Relaxed surfaces of Tl2SeO4 (Pnma)

Miller indices refer to the conventional cell with roughly a = 8.0 Å, b = 6.0 Å, c = 11.0 Å. A slab's termination, or an adsorbate's site, needn't be the most stable one. Unless it was free, the lattice is the bulk crystal's, which may come from another functional.

A (001) slab (16 O, 4 Se and 8 Tl atoms), relaxed in r2SCAN with the first 14 atoms held:
28
Lattice="5.8735 0 0 0 8.0084 0 0 0 25.0415" pbc="T T F"
Se 4.405 1.655 10.508
O 1.468 6.037 10.534
Tl 4.405 5.404 10.623
O 4.405 0.037 10.813
O 3.04 2.341 11.143
O 5.77 2.341 11.143
Tl 1.468 0.123 12.212
Tl 1.468 4.127 12.829
O 3.04 6.345 13.898
O 5.77 6.345 13.898
O 4.405 4.042 14.229
Tl 4.405 1.4 14.418
O 1.468 2.033 14.508
Se 4.405 5.659 14.534
Tl 4.405 7.818 7.289
O 0.094 5.972 8.261
O 2.843 5.972 8.261
O 1.468 0.2 8.868
O 4.405 1.94 8.878
Tl 1.468 2.82 8.923
Se 1.468 6.567 8.959
Se 1.468 2.563 16.082
Tl 1.468 6.824 16.118
O 1.468 4.205 16.174
O 4.405 5.945 16.163
O 0.094 1.968 16.781
O 2.843 1.968 16.781
Tl 4.405 3.814 17.752

A (103) slab (64 O, 16 Se and 32 Tl atoms), relaxed in r2SCAN with the first 75 atoms held:
112
Lattice="5.8735 0 0 0 26.5321 0 0 0 32.5313" pbc="T T F"
O 1.468 19.083 11.334
Se 1.468 6.093 11.492
O 3.04 1.51 11.816
O 5.77 1.51 11.816
Tl 1.468 25.58 11.843
O 1.468 7.687 11.902
O 4.405 21.021 11.934
Tl 4.405 4.505 12.645
O 3.04 23.247 12.611
O 5.77 23.247 12.611
O 1.468 5.115 12.832
Se 1.468 18.679 12.943
Se 4.405 22.357 12.896
O 4.405 9.388 13.007
Tl 1.468 9.999 13.194
O 0.103 17.788 13.228
O 2.833 17.788 13.228
O 4.405 6.816 13.938
O 1.468 20.014 13.906
O 0.103 12.994 14.023
O 2.833 12.994 14.023
Tl 4.405 15.456 13.996
Tl 1.468 2.412 14.101
Se 4.405 8.41 14.348
Tl 4.405 25.801 14.382
O 4.405 21.952 14.505
O 1.468 26.335 14.732
Se 1.468 13.345 14.89
Tl 1.468 22.487 14.855
Tl 4.405 19.343 15.137
Tl 1.468 6.3 15.241
O 3.04 8.761 15.214
O 5.77 8.761 15.214
O 4.405 1.741 15.332
O 1.468 14.939 15.3
O 3.04 3.967 16.01
O 5.77 3.967 16.01
Tl 4.405 11.756 16.043
O 1.468 12.367 16.23
Se 4.405 3.076 16.294
Se 1.468 25.931 16.341
O 4.405 16.64 16.405
Tl 1.468 17.25 16.592
O 0.103 25.04 16.626
O 2.833 25.04 16.626
O 1.468 0.734 17.304
O 4.405 14.068 17.336
O 0.103 20.245 17.421
O 2.833 20.245 17.421
Tl 4.405 22.707 17.394
Tl 1.468 9.664 17.499
Se 4.405 15.662 17.746
Tl 4.405 6.52 17.781
O 4.405 2.672 17.903
O 1.468 7.055 18.13
Tl 1.468 3.206 18.253
Se 1.468 20.597 18.288
Tl 4.405 0.063 18.535
Tl 1.468 13.551 18.639
O 3.04 16.013 18.612
O 5.77 16.013 18.612
O 4.405 8.993 18.73
O 1.468 22.191 18.698
O 3.04 11.218 19.408
O 5.77 11.218 19.408
Tl 4.405 19.008 19.441
O 1.468 19.619 19.628
Se 1.468 6.65 19.74
Se 4.405 10.328 19.692
O 4.405 23.891 19.803
O 0.103 5.76 20.024
O 2.833 5.76 20.024
Tl 1.468 24.502 19.99
O 1.468 7.986 20.702
Tl 1.468 16.915 20.897
Tl 4.405 0.898 7.157
O 0.087 25.392 7.435
O 2.849 25.392 7.435
Se 1.468 25.517 8.337
O 1.468 0.415 9.14
Tl 4.405 23.914 9.176
O 1.468 24.26 9.419
O 4.405 1.872 9.529
Tl 1.468 2.86 9.992
O 0.089 5.753 10.647
O 2.848 5.753 10.647
Tl 4.405 7.98 10.714
O 4.405 25.964 10.774
Tl 1.468 21.717 10.893
Se 4.405 1.074 10.976
Tl 4.405 18.399 11.164
O 4.405 21.287 20.562
Se 4.405 22.847 21.095
Tl 4.405 13.74 21.158
O 4.405 9.87 21.282
O 1.468 14.305 21.515
Tl 1.468 10.578 21.613
Tl 4.405 7.191 21.678
O 4.405 16.216 21.948
O 3.01 23.148 21.917
O 5.801 23.148 21.917
Tl 1.468 20.877 22.091
O 3.042 18.313 22.929
O 5.768 18.313 22.929
Se 1.468 14.002 23.145
Se 4.405 17.39 23.107
O 0.098 13.137 23.474
O 2.839 13.137 23.474
O 1.468 15.383 24.036
O 4.405 16.744 24.63
Tl 1.468 17.753 24.956
Tl 4.405 14.24 25.243
